Relaxed structures from a DFT study of the Si adatom on Pd/Si-terminated Fe2P-type Pd2Si(11-21)

They can include metastable forms and reference structures, such as a clean host or a free molecule. Learned potentials proposed many of the starting structures, and made any amorphous part.

A slab (Pd72Si37), relaxed in r2SCAN with the first 42 atoms held:
109
Lattice="4.9981 14.5252 0 -8.5377 7.2626 0 0 0 23" pbc="T T F"
Si -1.527 6.855 6.5
Si -2.707 14.118 6.5
Si 4.651 14.117 6.5
Pd -7.298 8.72 6.57
Pd 0.06 8.72 6.57
Pd -1.12 15.982 6.57
Pd -5.493 10.842 7.006
Pd 1.865 10.842 7.006
Pd 0.685 18.105 7.006
Pd -1.606 4.472 7.059
Pd -3.866 6.394 7.059
Pd -2.786 11.734 7.059
Pd -5.046 13.657 7.059
Pd 2.312 13.657 7.059
Pd -3.966 18.997 7.059
Pd -1.467 1.68 7.435
Pd -6.644 6.084 7.435
Pd 0.713 6.084 7.435
Pd -2.647 8.942 7.435
Pd -0.466 13.347 7.435
Pd -3.827 16.205 7.435
Si 0.486 3.455 7.688
Si -5.206 8.296 7.688
Si 2.152 8.297 7.688
Si -0.694 10.717 7.688
Si 0.972 15.559 7.688
Si -1.874 17.98 7.688
Si -3.193 4.896 8.876
Pd -1.606 6.761 8.946
Si -4.373 12.159 8.876
Si 2.985 12.159 8.876
Pd -2.786 14.024 8.946
Pd 4.572 14.024 8.946
Pd -7.159 8.884 9.382
Pd 0.199 8.884 9.382
Pd -4.452 9.776 9.435
Pd 2.905 9.776 9.435
Pd -6.712 11.698 9.435
Pd 0.646 11.698 9.435
Pd -0.981 16.146 9.382
Pd 1.726 17.038 9.435
Pd -0.534 18.961 9.435
Pd -2.146 11.406 9.838
Pd -0.966 4.164 9.869
Si -6.823 6.376 9.939
Si 0.53 6.37 9.936
Pd -4.29 6.977 9.913
Pd -5.477 14.237 9.898
Pd 1.879 14.242 9.903
Pd -3.32 18.681 9.861
Si -1.17 1.535 9.977
Si -2.353 8.794 9.983
Si -0.648 13.64 9.953
Si -3.532 16.055 9.992
Si -6.096 10.104 11.241
Si 1.264 10.106 11.248
Si 0.078 17.365 11.241
Pd -3.343 4.684 11.377
Pd 2.843 11.95 11.366
Pd -4.517 11.95 11.398
Pd 0.104 2.429 11.812
Pd -1.755 6.96 11.76
Pd -6.295 7.745 11.836
Pd 1.045 7.742 11.831
Pd -1.069 9.699 11.812
Pd -2.897 14.208 11.803
Pd 4.452 14.208 11.757
Pd -2.257 16.951 11.821
Pd -0.118 15.011 11.852
Pd 1.261 4.979 12.057
Pd -3.887 9.193 12.118
Pd 0.09 12.254 12.058
Pd -5.069 16.441 12.108
Pd 2.295 16.445 12.099
Pd -1.097 19.507 12.054
Si -1.184 4.502 12.433
Si -2.332 11.786 12.386
Si -3.536 19.02 12.432
Si -5.278 13.991 12.534
Si -4.091 6.718 12.582
Si 2.094 13.986 12.571
Pd -6.128 10.274 13.709
Pd 1.21 10.273 13.729
Pd 0.055 17.546 13.709
Si -7.735 8.399 13.865
Si -0.387 8.418 13.871
Si -1.527 15.706 13.882
Pd -0.343 6.046 14.101
Pd -2.685 20.545 14.108
Pd -2.992 4.984 14.185
Pd 3.197 12.247 14.177
Pd -1.487 13.292 14.181
Pd -2.633 7.808 14.284
Pd -4.195 12.253 14.29
Pd -3.802 15.072 14.331
Pd 3.547 15.083 14.26
Pd -0.474 3.244 14.385
Si -5.446 5.257 14.446
Pd 1.963 7.65 14.441
Pd -1.724 10.507 14.369
Si -6.69 12.491 14.448
Si 0.781 12.548 14.439
Pd -2.86 17.746 14.398
Si -2.74 2.542 14.546
Pd -5.42 7.668 14.471
Pd 0.77 14.953 14.497
Si -3.955 9.753 14.56
Si -5.12 17.084 14.553
Si -3.043 13.522 15.935

A slab (Pd72Si37), relaxed in r2SCAN with the first 42 atoms held:
109
Lattice="4.9981 14.5252 0 -8.5377 7.2626 0 0 0 23" pbc="T T F"
Si -1.527 6.855 6.5
Si -2.707 14.118 6.5
Si 4.651 14.117 6.5
Pd -7.298 8.72 6.57
Pd 0.06 8.72 6.57
Pd -1.12 15.982 6.57
Pd -5.493 10.842 7.006
Pd 1.865 10.842 7.006
Pd 0.685 18.105 7.006
Pd -1.606 4.472 7.059
Pd -3.866 6.394 7.059
Pd -2.786 11.734 7.059
Pd -5.046 13.657 7.059
Pd 2.312 13.657 7.059
Pd -3.966 18.997 7.059
Pd -1.467 1.68 7.435
Pd -6.644 6.084 7.435
Pd 0.713 6.084 7.435
Pd -2.647 8.942 7.435
Pd -0.466 13.347 7.435
Pd -3.827 16.205 7.435
Si 0.486 3.455 7.688
Si -5.206 8.296 7.688
Si 2.152 8.297 7.688
Si -0.694 10.717 7.688
Si 0.972 15.559 7.688
Si -1.874 17.98 7.688
Si -3.193 4.896 8.876
Pd -1.606 6.761 8.946
Si -4.373 12.159 8.876
Si 2.985 12.159 8.876
Pd -2.786 14.024 8.946
Pd 4.572 14.024 8.946
Pd -7.159 8.884 9.382
Pd 0.199 8.884 9.382
Pd -4.452 9.776 9.435
Pd 2.905 9.776 9.435
Pd -6.712 11.698 9.435
Pd 0.646 11.698 9.435
Pd -0.981 16.146 9.382
Pd 1.726 17.038 9.435
Pd -0.534 18.961 9.435
Pd 1.887 14.236 9.841
Pd -0.959 4.139 9.904
Pd -4.281 6.982 9.862
Si -2.329 8.815 9.936
Pd -2.142 11.409 9.911
Pd -5.451 14.239 9.872
Si -3.514 16.072 9.935
Pd -3.324 18.664 9.895
Si -1.147 1.549 9.951
Si -6.841 6.349 9.993
Si 0.521 6.353 9.98
Si -0.661 13.612 9.985
Si -6.124 10.123 11.24
Si 1.235 10.126 11.24
Si 0.058 17.392 11.247
Pd -3.376 4.723 11.367
Pd -4.558 11.977 11.378
Pd 2.802 11.984 11.399
Pd -1.41 6.679 11.757
Pd -6.159 7.752 11.822
Pd 1.202 7.753 11.813
Pd -1.061 9.554 11.835
Pd -2.573 13.917 11.761
Pd 4.767 13.949 11.803
Pd 0.027 15.024 11.814
Pd -2.241 16.801 11.83
Pd 0.122 2.292 11.851
Pd 1.148 4.902 12.097
Pd -3.82 9.307 12.054
Pd -0.022 12.161 12.115
Pd -5.003 16.569 12.057
Pd 2.366 16.579 12.057
Pd -1.215 19.421 12.106
Si -3.911 6.824 12.434
Si -5.082 14.081 12.436
Si 2.289 14.115 12.389
Si -3.598 18.826 12.533
Si -1.246 4.313 12.571
Si -2.432 11.568 12.581
Pd -5.941 10.138 13.707
Pd 1.41 10.131 13.708
Pd 0.231 17.374 13.728
Si -0.184 8.244 13.866
Si -7.503 8.281 13.884
Si -1.345 15.501 13.873
Pd -2.539 7.912 14.111
Pd -3.692 15.162 14.105
Pd -3.139 5.126 14.178
Pd -4.317 12.377 14.186
Pd 3.645 15.193 14.183
Pd -0.394 5.926 14.256
Pd 3.051 12.357 14.29
Pd -1.586 13.185 14.279
Pd -2.764 20.459 14.329
Si -2.455 2.787 14.439
Pd -5.274 7.297 14.402
Pd 2.102 7.326 14.387
Si -3.654 9.996 14.446
Pd 0.934 14.521 14.374
Si -4.851 17.192 14.448
Pd -2.48 17.696 14.438
Pd -0.079 3.163 14.493
Si -5.565 4.958 14.549
Pd -1.278 10.413 14.466
Si -6.765 12.238 14.54
Si 0.546 12.196 14.553
Si 4.123 13.693 15.934

A slab (Pd72Si37), relaxed in r2SCAN with the first 42 atoms held:
109
Lattice="4.9981 14.5252 0 -8.5377 7.2626 0 0 0 23" pbc="T T F"
Si -1.527 6.855 6.5
Si -2.707 14.118 6.5
Si 4.651 14.117 6.5
Pd -7.298 8.72 6.57
Pd 0.06 8.72 6.57
Pd -1.12 15.982 6.57
Pd -5.493 10.842 7.006
Pd 1.865 10.842 7.006
Pd 0.685 18.105 7.006
Pd -1.606 4.472 7.059
Pd -3.866 6.394 7.059
Pd -2.786 11.734 7.059
Pd -5.046 13.657 7.059
Pd 2.312 13.657 7.059
Pd -3.966 18.997 7.059
Pd -1.467 1.68 7.435
Pd -6.644 6.084 7.435
Pd 0.713 6.084 7.435
Pd -2.647 8.942 7.435
Pd -0.466 13.347 7.435
Pd -3.827 16.205 7.435
Si 0.486 3.455 7.688
Si -5.206 8.296 7.688
Si 2.152 8.297 7.688
Si -0.694 10.717 7.688
Si 0.972 15.559 7.688
Si -1.874 17.98 7.688
Si -3.193 4.896 8.876
Pd -1.606 6.761 8.946
Si -4.373 12.159 8.876
Si 2.985 12.159 8.876
Pd -2.786 14.024 8.946
Pd 4.572 14.024 8.946
Pd -7.159 8.884 9.382
Pd 0.199 8.884 9.382
Pd -4.452 9.776 9.435
Pd 2.905 9.776 9.435
Pd -6.712 11.698 9.435
Pd 0.646 11.698 9.435
Pd -0.981 16.146 9.382
Pd 1.726 17.038 9.435
Pd -0.534 18.961 9.435
Pd -5.513 14.214 9.78
Pd 1.892 14.249 9.846
Si -1.155 1.549 9.934
Pd -0.966 4.148 9.903
Pd -4.261 6.978 9.871
Si -2.337 8.803 9.926
Pd -2.166 11.401 9.936
Si -3.49 16.097 9.918
Pd -3.325 18.684 9.918
Si -6.843 6.343 9.972
Si 0.501 6.328 10.002
Si -0.645 13.627 9.96
Si -6.12 10.134 11.234
Si 0.045 17.387 11.241
Si 1.22 10.159 11.262
Pd -3.381 4.708 11.386
Pd 2.789 12.021 11.359
Pd -4.556 12.007 11.539
Pd -2.532 13.949 11.712
Pd 0.116 2.301 11.814
Pd -1.345 6.601 11.77
Pd -6.155 7.74 11.786
Pd 1.214 7.778 11.809
Pd -1.056 9.488 11.828
Pd 4.75 13.974 11.779
Pd 0.027 15.026 11.813
Pd -2.258 16.814 11.842
Pd -3.823 9.312 12.118
Pd -0.046 12.151 12.127
Pd 2.359 16.57 12.067
Pd -5.029 16.704 12.105
Pd -1.215 19.421 12.108
Pd 1.16 4.888 12.174
Si -5.066 14.283 12.166
Si -3.943 6.781 12.432
Si 2.23 14.085 12.442
Si -2.381 11.468 12.49
Si -1.269 4.274 12.597
Si -3.621 18.854 12.589
Pd -6.05 10.017 13.661
Pd 0.198 17.347 13.696
Si -0.176 8.132 13.841
Si -7.642 8.154 13.781
Pd 1.333 10.038 13.77
Si -4.07 12.856 13.922
Si -1.349 15.48 13.899
Pd -3.717 15.221 14.037
Pd -2.518 7.745 14.1
Pd -3.194 5.035 14.23
Pd 2.924 12.336 14.188
Pd 3.546 15.096 14.164
Pd -0.458 5.837 14.342
Pd 2.175 6.957 14.273
Pd -1.711 13.126 14.282
Pd -2.807 20.401 14.287
Pd -5.311 7.318 14.386
Pd -1.467 10.324 14.43
Pd 0.818 14.442 14.401
Si -2.549 2.67 14.488
Pd -0.186 3.033 14.468
Si -4.839 17.329 14.493
Pd -2.455 17.666 14.493
Si -5.62 4.938 14.558
Si -3.839 9.564 14.647
Si 0.481 12.115 14.604
Si 1.551 4.721 14.733
Pd -4.817 11.524 15.594

A slab (Pd72Si37), relaxed in r2SCAN with the first 42 atoms held:
109
Lattice="4.9981 14.5252 0 -8.5377 7.2626 0 0 0 23" pbc="T T F"
Si -1.527 6.855 6.5
Si -2.707 14.118 6.5
Si 4.651 14.117 6.5
Pd -7.298 8.72 6.57
Pd 0.06 8.72 6.57
Pd -1.12 15.982 6.57
Pd -5.493 10.842 7.006
Pd 1.865 10.842 7.006
Pd 0.685 18.105 7.006
Pd -1.606 4.472 7.059
Pd -3.866 6.394 7.059
Pd -2.786 11.734 7.059
Pd -5.046 13.657 7.059
Pd 2.312 13.657 7.059
Pd -3.966 18.997 7.059
Pd -1.467 1.68 7.435
Pd -6.644 6.084 7.435
Pd 0.713 6.084 7.435
Pd -2.647 8.942 7.435
Pd -0.466 13.347 7.435
Pd -3.827 16.205 7.435
Si 0.486 3.455 7.688
Si -5.206 8.296 7.688
Si 2.152 8.297 7.688
Si -0.694 10.717 7.688
Si 0.972 15.559 7.688
Si -1.874 17.98 7.688
Si -3.193 4.896 8.876
Pd -1.606 6.761 8.946
Si -4.373 12.159 8.876
Si 2.985 12.159 8.876
Pd -2.786 14.024 8.946
Pd 4.572 14.024 8.946
Pd -7.159 8.884 9.382
Pd 0.199 8.884 9.382
Pd -4.452 9.776 9.435
Pd 2.905 9.776 9.435
Pd -6.712 11.698 9.435
Pd 0.646 11.698 9.435
Pd -0.981 16.146 9.382
Pd 1.726 17.038 9.435
Pd -0.534 18.961 9.435
Pd -4.269 6.982 9.831
Si -1.169 1.531 9.948
Pd -0.955 4.113 9.879
Si -2.318 8.831 9.92
Pd -2.141 11.422 9.917
Pd -5.46 14.243 9.859
Pd 1.904 14.237 9.859
Si -3.513 16.072 9.938
Pd -3.321 18.675 9.906
Si -6.844 6.335 9.97
Si 0.518 6.351 9.971
Si -0.659 13.618 9.971
Si -6.14 10.141 11.245
Si 1.23 10.132 11.246
Pd -3.348 4.741 11.345
Si 0.063 17.412 11.262
Pd -4.561 11.988 11.365
Pd 2.806 11.98 11.387
Pd 0.095 2.271 11.839
Pd -1.365 6.642 11.814
Pd -6.145 7.759 11.756
Pd 1.195 7.756 11.799
Pd -1.069 9.549 11.834
Pd -2.604 13.961 11.77
Pd 0.023 15.025 11.794
Pd -2.249 16.828 11.828
Pd -3.742 21.187 11.766
Pd 1.121 4.893 12.104
Pd -3.827 9.335 12.069
Pd -0.027 12.17 12.117
Pd -5.014 16.562 12.065
Pd 2.339 16.654 12.158
Pd -1.166 19.422 12.16
Si -3.901 6.885 12.346
Si -5.123 14.064 12.434
Si 2.239 14.072 12.431
Si -1.27 4.249 12.563
Si -2.446 11.562 12.576
Si -3.616 18.806 12.569
Pd -5.995 10.043 13.702
Pd 1.342 10.05 13.705
Pd 0.112 17.319 13.746
Si -7.568 8.143 13.775
Si -0.249 8.159 13.845
Si -1.458 15.448 13.829
Pd -3.46 5.167 14.118
Pd -2.598 7.884 14.12
Pd 3.628 15.042 14.119
Pd -3.81 15.112 14.145
Pd -4.377 12.314 14.184
Pd 2.932 12.292 14.225
Pd -5.374 7.214 14.325
Pd -1.633 13.14 14.271
Pd -2.884 20.358 14.299
Pd -0.504 5.786 14.374
Pd 1.995 7.199 14.373
Pd 0.835 14.571 14.398
Pd -0.134 3.053 14.501
Si -3.69 9.982 14.461
Pd -1.32 10.379 14.469
Si -6.812 12.129 14.533
Si -4.911 17.218 14.454
Pd -2.552 17.602 14.494
Si 0.527 12.172 14.565
Si 2.211 16.758 14.72
Si -0.784 19.387 14.671
Si -1.892 4.283 15.596

A slab (Pd72Si37), relaxed in r2SCAN with the first 42 atoms held:
109
Lattice="4.9981 14.5252 0 -8.5377 7.2626 0 0 0 23" pbc="T T F"
Si -1.527 6.855 6.5
Si -2.707 14.118 6.5
Si 4.651 14.117 6.5
Pd -7.298 8.72 6.57
Pd 0.06 8.72 6.57
Pd -1.12 15.982 6.57
Pd -5.493 10.842 7.006
Pd 1.865 10.842 7.006
Pd 0.685 18.105 7.006
Pd -1.606 4.472 7.059
Pd -3.866 6.394 7.059
Pd -2.786 11.734 7.059
Pd -5.046 13.657 7.059
Pd 2.312 13.657 7.059
Pd -3.966 18.997 7.059
Pd -1.467 1.68 7.435
Pd -6.644 6.084 7.435
Pd 0.713 6.084 7.435
Pd -2.647 8.942 7.435
Pd -0.466 13.347 7.435
Pd -3.827 16.205 7.435
Si 0.486 3.455 7.688
Si -5.206 8.296 7.688
Si 2.152 8.297 7.688
Si -0.694 10.717 7.688
Si 0.972 15.559 7.688
Si -1.874 17.98 7.688
Si -3.193 4.896 8.876
Pd -1.606 6.761 8.946
Si -4.373 12.159 8.876
Si 2.985 12.159 8.876
Pd -2.786 14.024 8.946
Pd 4.572 14.024 8.946
Pd -7.159 8.884 9.382
Pd 0.199 8.884 9.382
Pd -4.452 9.776 9.435
Pd 2.905 9.776 9.435
Pd -6.712 11.698 9.435
Pd 0.646 11.698 9.435
Pd -0.981 16.146 9.382
Pd 1.726 17.038 9.435
Pd -0.534 18.961 9.435
Pd -2.14 11.429 9.829
Pd -0.968 4.159 9.855
Si -6.827 6.372 9.94
Pd -4.286 6.979 9.908
Si -0.631 13.651 9.924
Pd -5.503 14.242 9.881
Pd 1.899 14.244 9.915
Pd -3.321 18.681 9.858
Si -1.167 1.534 9.971
Si 0.517 6.353 9.951
Si -2.366 8.788 9.967
Si -3.531 16.056 9.97
Si 1.28 10.09 11.246
Si 0.088 17.364 11.247
Si -6.075 10.116 11.263
Pd -4.5 11.981 11.344
Pd -3.339 4.692 11.386
Pd 2.846 11.947 11.364
Pd 0.114 2.432 11.794
Pd -1.741 6.968 11.765
Pd -6.281 7.741 11.829
Pd 1.047 7.719 11.841
Pd -1.071 9.704 11.755
Pd -2.946 14.244 11.813
Pd 4.479 14.196 11.769
Pd -0.119 15.001 11.834
Pd -2.251 16.948 11.799
Pd 0.11 12.244 12.069
Pd -5.067 16.419 12.106
Pd 2.301 16.453 12.117
Pd -1.102 19.493 12.064
Pd 1.35 4.978 12.159
Pd -3.893 9.228 12.161
Si -2.298 11.778 12.345
Si -1.183 4.466 12.429
Si -3.552 18.985 12.431
Si -4.112 6.71 12.569
Si -5.32 13.954 12.564
Si 2.087 13.967 12.575
Pd -6.178 10.148 13.746
Pd 1.155 10.22 13.704
Pd -0.015 17.462 13.706
Si -7.773 8.299 13.828
Si -0.468 8.361 13.775
Si -1.625 15.588 13.845
Pd -0.449 5.993 14.116
Pd -4.066 11.939 14.118
Pd -1.518 13.224 14.117
Pd -2.73 20.449 14.142
Pd -3.054 4.867 14.223
Pd 3.139 12.18 14.183
Pd -2.697 7.679 14.3
Pd -1.742 10.375 14.322
Pd 3.513 15.02 14.272
Pd -0.47 3.161 14.397
Pd -3.925 14.954 14.376
Pd -2.938 17.647 14.371
Si -5.471 5.176 14.455
Pd -5.472 7.565 14.497
Pd 1.856 7.623 14.504
Si 3.342 9.744 14.537
Si 0.731 12.488 14.459
Pd 0.738 14.889 14.474
Si -2.787 2.473 14.567
Si 1.471 4.867 14.72
Si -3.996 9.595 14.674
Si -5.19 13.345 15.597

A slab (Pd72Si37), relaxed in r2SCAN with the first 42 atoms held:
109
Lattice="4.9981 14.5252 0 -8.5377 7.2626 0 0 0 23" pbc="T T F"
Si -1.527 6.855 6.5
Si -2.707 14.118 6.5
Si 4.651 14.117 6.5
Pd -7.298 8.72 6.57
Pd 0.06 8.72 6.57
Pd -1.12 15.982 6.57
Pd -5.493 10.842 7.006
Pd 1.865 10.842 7.006
Pd 0.685 18.105 7.006
Pd -1.606 4.472 7.059
Pd -3.866 6.394 7.059
Pd -2.786 11.734 7.059
Pd -5.046 13.657 7.059
Pd 2.312 13.657 7.059
Pd -3.966 18.997 7.059
Pd -1.467 1.68 7.435
Pd -6.644 6.084 7.435
Pd 0.713 6.084 7.435
Pd -2.647 8.942 7.435
Pd -0.466 13.347 7.435
Pd -3.827 16.205 7.435
Si 0.486 3.455 7.688
Si -5.206 8.296 7.688
Si 2.152 8.297 7.688
Si -0.694 10.717 7.688
Si 0.972 15.559 7.688
Si -1.874 17.98 7.688
Si -3.193 4.896 8.876
Pd -1.606 6.761 8.946
Si -4.373 12.159 8.876
Si 2.985 12.159 8.876
Pd -2.786 14.024 8.946
Pd 4.572 14.024 8.946
Pd -7.159 8.884 9.382
Pd 0.199 8.884 9.382
Pd -4.452 9.776 9.435
Pd 2.905 9.776 9.435
Pd -6.712 11.698 9.435
Pd 0.646 11.698 9.435
Pd -0.981 16.146 9.382
Pd 1.726 17.038 9.435
Pd -0.534 18.961 9.435
Pd -5.585 14.233 9.71
Pd -4.291 6.984 9.844
Pd 1.881 14.256 9.827
Si -1.161 1.545 9.937
Pd -0.968 4.16 9.912
Si -2.353 8.8 9.934
Pd -2.14 11.406 9.889
Si -3.471 16.141 9.863
Pd -3.338 18.705 9.948
Si -6.844 6.36 9.962
Si 0.492 6.352 10.027
Si -0.638 13.639 9.954
Si -6.098 10.146 11.285
Si 1.236 10.143 11.255
Si 0.075 17.405 11.268
Pd -3.36 4.748 11.383
Pd -4.527 12.04 11.364
Pd 2.785 12.039 11.362
Pd 0.116 2.32 11.802
Pd -1.375 6.714 11.792
Pd -6.192 7.769 11.795
Pd -1.068 9.554 11.794
Pd -2.526 13.959 11.802
Pd 4.729 14.002 11.796
Pd 0.021 15.046 11.811
Pd -2.251 16.825 11.799
Pd 1.268 7.753 11.893
Si -4.921 14.324 12.012
Pd 1.196 4.927 12.092
Pd -0.005 12.21 12.071
Pd -1.15 19.458 12.083
Pd -3.889 9.33 12.165
Pd 2.334 16.601 12.164
Pd -5.038 16.733 12.181
Si -4.04 6.788 12.407
Si 2.149 14.056 12.449
Si -1.217 4.329 12.501
Si -2.366 11.551 12.497
Si -3.573 18.874 12.513
Pd 1.103 10.183 13.706
Pd -0.085 17.394 13.741
Si -7.76 8.127 13.774
Si -0.424 8.182 13.807
Si -1.639 15.402 13.832
Pd -6.246 10.182 13.853
Si -6.053 12.958 14.01
Pd -4.046 14.76 14.127
Pd -2.694 7.518 14.174
Pd -4.012 11.842 14.244
Pd 3.192 11.986 14.216
Pd 3.487 14.817 14.216
Pd -2.978 4.651 14.254
Pd -0.323 5.778 14.281
Pd -1.504 13.042 14.288
Pd -2.675 20.281 14.271
Pd -0.561 2.913 14.408
Si -5.331 5.179 14.399
Pd -1.727 10.182 14.404
Si 0.808 12.446 14.412
Pd -2.997 17.419 14.385
Pd -5.473 7.537 14.453
Pd 0.685 14.804 14.488
Si -3.995 9.487 14.688
Si 3.27 9.575 14.673
Si 2.115 16.783 14.653
Pd 1.721 7.729 14.8
Si 1.06 4.298 15.468

A slab (Pd72Si37), relaxed in r2SCAN with the first 42 atoms held:
109
Lattice="4.9981 14.5252 0 -8.5377 7.2626 0 0 0 23" pbc="T T F"
Si -1.527 6.855 6.5
Si -2.707 14.118 6.5
Si 4.651 14.117 6.5
Pd -7.298 8.72 6.57
Pd 0.06 8.72 6.57
Pd -1.12 15.982 6.57
Pd -5.493 10.842 7.006
Pd 1.865 10.842 7.006
Pd 0.685 18.105 7.006
Pd -1.606 4.472 7.059
Pd -3.866 6.394 7.059
Pd -2.786 11.734 7.059
Pd -5.046 13.657 7.059
Pd 2.312 13.657 7.059
Pd -3.966 18.997 7.059
Pd -1.467 1.68 7.435
Pd -6.644 6.084 7.435
Pd 0.713 6.084 7.435
Pd -2.647 8.942 7.435
Pd -0.466 13.347 7.435
Pd -3.827 16.205 7.435
Si 0.486 3.455 7.688
Si -5.206 8.296 7.688
Si 2.152 8.297 7.688
Si -0.694 10.717 7.688
Si 0.972 15.559 7.688
Si -1.874 17.98 7.688
Si -3.193 4.896 8.876
Pd -1.606 6.761 8.946
Si -4.373 12.159 8.876
Si 2.985 12.159 8.876
Pd -2.786 14.024 8.946
Pd 4.572 14.024 8.946
Pd -7.159 8.884 9.382
Pd 0.199 8.884 9.382
Pd -4.452 9.776 9.435
Pd 2.905 9.776 9.435
Pd -6.712 11.698 9.435
Pd 0.646 11.698 9.435
Pd -0.981 16.146 9.382
Pd 1.726 17.038 9.435
Pd -0.534 18.961 9.435
Pd -0.966 4.144 9.838
Si -6.826 6.371 9.935
Pd -4.295 6.974 9.9
Pd -2.14 11.418 9.863
Si -0.644 13.639 9.938
Pd -5.477 14.242 9.906
Pd 1.889 14.24 9.914
Pd -3.325 18.689 9.869
Si -1.173 1.533 9.982
Si 0.533 6.378 9.952
Si -2.352 8.793 9.991
Si -3.529 16.061 9.976
Si -6.094 10.107 11.248
Si 1.258 10.103 11.241
Si 0.082 17.366 11.242
Pd -3.337 4.687 11.398
Pd -4.515 11.95 11.368
Pd 2.835 11.947 11.378
Pd 0.111 2.438 11.813
Pd -1.72 6.946 11.803
Pd -6.313 7.742 11.831
Pd -1.077 9.689 11.822
Pd -2.905 14.208 11.757
Pd 4.422 14.225 11.76
Pd -0.117 15.008 11.837
Pd -2.256 16.955 11.812
Pd 1.062 7.749 11.853
Pd 1.27 4.993 12.057
Pd -3.889 9.176 12.108
Pd 0.083 12.245 12.054
Pd -5.063 16.445 12.098
Pd 2.291 16.456 12.118
Pd -1.099 19.504 12.057
Si -1.151 4.526 12.386
Si -2.356 11.758 12.433
Si -3.543 19.03 12.433
Si -4.098 6.728 12.535
Si -5.263 13.987 12.572
Si 2.088 13.981 12.584
Pd -6.144 10.277 13.728
Pd 1.239 10.287 13.708
Pd 0.053 17.54 13.709
Si -7.742 8.422 13.872
Si -0.344 8.447 13.886
Si -1.554 15.665 13.865
Pd -1.503 13.286 14.109
Pd -2.7 20.576 14.1
Pd -0.305 6.034 14.182
Pd -4.158 12.251 14.178
Pd 3.189 12.25 14.186
Pd -3.014 4.994 14.289
Pd -2.619 7.813 14.332
Pd -3.807 15.087 14.259
Pd 3.547 15.073 14.284
Pd -0.542 3.248 14.369
Si -5.509 5.231 14.448
Pd -5.392 7.653 14.44
Pd -1.677 10.488 14.4
Si 0.734 12.523 14.445
Si -6.575 12.55 14.439
Pd -2.83 17.775 14.384
Pd 1.954 7.693 14.496
Pd 0.761 14.934 14.471
Si -5.095 17.072 14.544
Si -2.772 2.493 14.56
Si -3.937 9.826 14.554
Si -1.863 6.263 15.935

A slab (Pd72Si37), relaxed in r2SCAN with the first 42 atoms held:
109
Lattice="4.9981 14.5252 0 -8.5377 7.2626 0 0 0 23" pbc="T T F"
Si -1.527 6.855 6.5
Si -2.707 14.118 6.5
Si 4.651 14.117 6.5
Pd -7.298 8.72 6.57
Pd 0.06 8.72 6.57
Pd -1.12 15.982 6.57
Pd -5.493 10.842 7.006
Pd 1.865 10.842 7.006
Pd 0.685 18.105 7.006
Pd -1.606 4.472 7.059
Pd -3.866 6.394 7.059
Pd -2.786 11.734 7.059
Pd -5.046 13.657 7.059
Pd 2.312 13.657 7.059
Pd -3.966 18.997 7.059
Pd -1.467 1.68 7.435
Pd -6.644 6.084 7.435
Pd 0.713 6.084 7.435
Pd -2.647 8.942 7.435
Pd -0.466 13.347 7.435
Pd -3.827 16.205 7.435
Si 0.486 3.455 7.688
Si -5.206 8.296 7.688
Si 2.152 8.297 7.688
Si -0.694 10.717 7.688
Si 0.972 15.559 7.688
Si -1.874 17.98 7.688
Si -3.193 4.896 8.876
Pd -1.606 6.761 8.946
Si -4.373 12.159 8.876
Si 2.985 12.159 8.876
Pd -2.786 14.024 8.946
Pd 4.572 14.024 8.946
Pd -7.159 8.884 9.382
Pd 0.199 8.884 9.382
Pd -4.452 9.776 9.435
Pd 2.905 9.776 9.435
Pd -6.712 11.698 9.435
Pd 0.646 11.698 9.435
Pd -0.981 16.146 9.382
Pd 1.726 17.038 9.435
Pd -0.534 18.961 9.435
Pd -2.13 11.295 9.711
Pd -0.957 4.147 9.844
Pd -3.305 18.666 9.826
Si 0.524 6.349 9.937
Si -6.828 6.362 9.94
Pd -4.276 6.974 9.911
Si -0.588 13.685 9.864
Pd -5.474 14.241 9.888
Pd 1.924 14.23 9.948
Si -1.161 1.528 9.96
Si -2.346 8.767 10.027
Si -3.51 16.083 9.953
Si -6.082 10.134 11.284
Si 1.276 10.109 11.254
Si 0.093 17.391 11.268
Pd -3.312 4.709 11.383
Pd 2.9 11.943 11.361
Pd -4.464 11.989 11.364
Pd 0.124 2.395 11.796
Pd -1.684 6.979 11.792
Pd -6.262 7.749 11.801
Pd 1.068 7.74 11.793
Pd 4.53 14.173 11.796
Pd -2.888 14.27 11.8
Pd -0.103 15.002 11.797
Pd -2.226 16.958 11.813
Pd -1.086 9.756 11.895
Si -2.147 11.964 12.013
Pd -3.864 9.237 12.092
Pd -5.02 16.479 12.071
Pd 2.317 16.513 12.084
Pd 1.294 4.919 12.164
Pd 0.25 12.234 12.181
Pd -1.065 19.491 12.163
Si -1.192 4.362 12.412
Si -4.067 6.757 12.5
Si -5.291 14.043 12.496
Si 2.131 14.026 12.511
Si -3.547 18.898 12.455
Pd 1.338 9.988 13.705
Pd 0.107 17.233 13.741
Si -7.806 8.169 13.775
Si -0.389 8.157 13.809
Si -1.606 15.379 13.831
Pd -6.024 9.995 13.851
Si -3.307 10.633 14.009
Pd -1.856 12.9 14.128
Pd -0.681 5.811 14.177
Pd 2.784 12.337 14.214
Pd -4.742 12.466 14.243
Pd -3.006 20.344 14.22
Pd -3.466 5.069 14.253
Pd -2.778 7.871 14.278
Pd -3.957 15.131 14.287
Pd 3.376 15.137 14.27
Si -2.571 2.829 14.402
Pd -5.569 7.178 14.408
Pd 1.795 7.196 14.405
Pd 0.604 14.364 14.384
Si -4.92 17.316 14.414
Pd -0.22 3.069 14.452
Pd -2.572 17.576 14.487
Si 1.47 4.844 14.686
Si 0.391 12.028 14.671
Si -0.845 19.306 14.652
Pd -1.181 10.201 14.806
Si -4.46 9.004 15.46
